Fe5Co2Rh (I4/mmm)

Fe5Co2Rh was modelled from Fe5Rh3 (Im-3m; itself a constructed crystal) by replacing 66.7% of the Rh by Co in an ordered pattern.

The geometry is from PBEsol (VASP, 450 eV cutoff) under symmetry constraints. Single-point runs followed with the hybrid HSE06 (our DFT code). Values from r2SCAN (our DFT code) follow a separate relaxation.

Computing times, on virtual CPUs of a shared AMD EPYC server
Method | k-points | One run
PBEsol (VASP) | 9×9×9 | not given
r2SCAN (our DFT code) | 9×9×9 | 62 s on 1 CPU
HSE06 (our DFT code) | 7×7×7 | 50 s on 12 CPUs
PBEsol+DMFT (w2dynamics) | 10×10×10 | not given
One run is the wall time to compute the 8-atom cell from scratch, at fixed geometry with those k-points, plus any analysis of its bands, orbitals and charges, which differs between methods. DMFT's k-points and times are for primitive cells, which can have fewer atoms, and one run covers its bands and all the iterations of its loop.

The anisotropy is the energy with the spins across an axis, as a mean over such directions, less that with them along it. Here that axis is the crystal's main axis of symmetry. It is the spin-orbit part alone, with no dipolar or shape energy, for a perfectly ordered crystal at 0 K, from the magnetic force theorem on a finer k-mesh than the one listed (in the first method, 16×16×16). In tests on 17 metals, PBEsol gave the measured sign for 16, but came within a factor of two for only 10. HSE06 tends to make a metal's bands too wide and its moments too large, so a GGA is often nearer to measurement. The spins were started parallel, and another order may lie lower.

The crystal is tetragonal (I4/mmm). Its primitive cell in extended XYZ format, in Å:
8
Lattice="-2.8522 2.8504 2.8522 2.8522 -2.8504 2.8522 2.8522 2.8504 -2.8522" pbc="T T T"
Fe 0 0 0
Fe 1.426 1.425 1.426
Fe -1.426 1.425 1.426
Fe 1.426 1.425 -1.426
Fe 1.426 -1.425 1.426
Co 2.852 0 0
Co 0 0 2.852
Rh 0 2.85 0

At 0 K, PBEsol in our DFT code finds no imaginary vibration at the zone centre. Its PBEsol energy of mixing from Fe5Rh3 and Fe5Co3 in the Im-3m structure is +21 meV/atom.

Method | Formation energy (eV/atom) | Spin moment per atom (μB) | Volume per atom (Å³) | Magnetocrystalline anisotropy (positive for an easy axis), in meV/atom
PBEsol | 0.006 | 2.25 | 11.59 | 0.002
HSE06 | n/a | 2.41 | n/a | n/a
r2SCAN | −0.180 | 2.37 | 12.02 | −0.005

It has no band gap in PBEsol, and the states at the Fermi level are mainly Fe d. It has none in HSE06 either. Dynamical mean-field theory (PBEsol+DMFT in w2dynamics; U = 7.3 eV and J = 0.88 eV on Co d; U = 6.6 eV and J = 0.82 eV on Fe d; U = 4.5 eV and J = 0.67 eV on Rh d) describes the paramagnet at 600 K. Such results depend on U and J. The paramagnet is a bad metal, in which d electrons of Fe scatter too strongly to form quasiparticles, so it has no mass enhancement. It has unscreened d moments of up to 2.3 μB.